Relaxed structures: Fe13Si2

Films of Fe13Si2 were cut with (001) or (100) faces. Each has the bulk's composition, and bare surfaces. The in-plane lattice was held at the bulk's, and all atoms relaxed.

Fe13Si2 (C2/m), spin-polarized, relaxed in r2SCAN (doubtful):
{"group": "C2/m", "cell": {"a": 12.136, "b": 4.037, "c": 7.312, "beta": 105.75}, "sites": [["Fe", "2a", 0, 0, 0], ["Fe", "4i", 0.0362, 0.5, 0.2003], ["Fe", "4i", 0.0646, 0, 0.3997], ["Fe", "4i", 0.0984, 0.5, 0.6009], ["Fe", "4i", 0.1367, 0, 0.8046], ["Fe", "4i", 0.1649, 0.5, 0.9988], ["Fe", "4i", 0.2349, 0.5, 0.4066], ["Si", "4i", 0.2017, 0, 0.2039]]}

The (001) surface of Fe13Si2 (C2/m), 14.0 Å film, spin-polarized, relaxed in PBEsol:
30
Lattice="3.9102 -0.0001 0 -1.9549 5.874 0 0 0 25.6414" pbc="T T F"
Fe 0 5.827 6.444
Fe 0 1.871 6.476
Fe 1.957 3.995 6.464
Fe 1.955 1.974 7.867
Si 0.001 3.885 7.948
Fe 1.955 5.862 7.912
Fe 1.955 0.001 9.295
Fe 0 1.951 9.31
Fe 1.956 3.901 9.321
Fe 1.956 1.93 10.712
Fe 0.001 3.916 10.713
Si 1.956 5.869 10.715
Fe 0 1.959 12.131
Fe 1.956 3.903 12.134
Fe 0.001 5.865 12.137
Fe 1.956 1.953 13.508
Fe 0.001 3.897 13.51
Fe 1.956 5.866 13.505
Fe 0 1.94 14.929
Fe 1.956 3.926 14.929
Si 0.001 5.861 14.926
Fe 1.955 1.955 16.32
Fe 0.001 3.906 16.331
Fe 1.956 5.855 16.347
Si 0 1.972 17.693
Fe 0.001 5.869 17.73
Fe 1.956 3.882 17.774
Fe 0.001 0.03 19.197
Fe 1.954 1.861 19.177
Fe 0.001 3.986 19.165

The (001) surface of Fe13Si2 (C2/m), 14.0 Å film, spin-polarized, relaxed in r2SCAN:
30
Lattice="4.0359 -0.0001 0 -2.0178 6.0656 0 0 0 25.6414" pbc="T T F"
Fe 2.038 4.186 6.434
Fe 2.019 0.038 6.458
Fe -0.004 1.88 6.462
Fe 2.016 2.106 7.848
Si 0.007 4.039 7.905
Fe 2.019 6.052 7.918
Fe 2.019 0.032 9.286
Fe 0 2.021 9.308
Fe 2.02 4.031 9.319
Fe 2.018 1.983 10.706
Fe 0.001 4.075 10.676
Si 2.019 6.051 10.745
Fe 0.001 2.037 12.114
Fe 2.019 4.016 12.114
Fe 0.001 6.054 12.164
Fe 2.018 2.032 13.527
Fe 0 4.01 13.528
Fe 2.018 6.059 13.478
Fe 2.019 4.064 14.935
Si 0 6.062 14.896
Fe 0 1.972 14.966
Fe 2.017 2.016 16.322
Fe 0.001 4.027 16.333
Fe 2.018 6.015 16.355
Si -0.006 2.008 17.736
Fe 0 6.061 17.723
Fe 2.021 3.941 17.793
Fe 1.999 1.861 19.208
Fe 0.005 4.167 19.179
Fe 2.018 6.009 19.184

The (100) surface of Fe13Si2 (C2/m), 11.3 Å film, spin-polarized, relaxed in PBEsol:
30
Lattice="7.2697 0.0002 0 -0.0001 3.9102 0 0 0 23.9441" pbc="T T F"
Fe 3.645 0 6.661
Si 2.292 1.955 6.944
Fe 1.045 0 7.332
Fe 6.983 1.955 7.624
Fe 5.632 0 7.997
Fe 4.305 1.955 8.286
Fe 2.915 0 8.808
Fe 1.571 1.955 9.193
Fe 0.219 0 9.539
Fe 6.142 1.955 9.869
Fe 4.81 0 10.248
Fe 3.456 1.955 10.662
Fe 2.101 0 11.037
Si 0.743 1.955 11.429
Fe 6.648 0 11.8
Fe 5.351 1.955 12.144
Si 3.986 0 12.515
Fe 2.629 1.955 12.907
Fe 1.273 0 13.282
Fe 7.188 1.955 13.696
Fe 5.856 0 14.075
Fe 4.511 1.955 14.405
Fe 3.158 0 14.751
Fe 1.814 1.955 15.136
Fe 0.424 0 15.658
Fe 6.367 1.955 15.947
Fe 5.016 0 16.32
Fe 3.684 1.955 16.612
Si 2.437 0 17
Fe 1.084 1.955 17.283

The (100) surface of Fe13Si2 (C2/m), 11.3 Å film, spin-polarized, relaxed in r2SCAN (doubtful):
30
Lattice="7.319 0.0002 0 -0.0001 4.0359 0 0 0 23.9441" pbc="T T F"
Fe 3.691 0 6.498
Si 2.275 2.018 6.799
Fe 1.044 0 7.124
Fe 7.044 2.018 7.449
Fe 5.7 0 7.89
Fe 4.308 2.018 8.168
Fe 2.905 0 8.677
Fe 1.534 2.018 9.106
Fe 0.221 0 9.493
Fe 6.157 2.018 9.791
Fe 4.813 0 10.185
Fe 3.453 2.018 10.633
Fe 2.106 0 11.02
Si 0.705 2.018 11.431
Fe 6.671 0 11.806
Fe 5.409 2.018 12.138
Si 4.057 0 12.513
Fe 2.655 2.018 12.924
Fe 1.308 0 13.311
Fe 7.267 2.018 13.759
Fe 5.923 0 14.153
Fe 4.541 2.018 14.451
Fe 3.227 0 14.838
Fe 1.856 2.018 15.267
Fe 0.454 0 15.776
Fe 6.381 2.018 16.054
Fe 5.036 0 16.495
Fe 3.717 2.018 16.82
Si 2.486 0 17.145
Fe 1.07 2.018 17.446
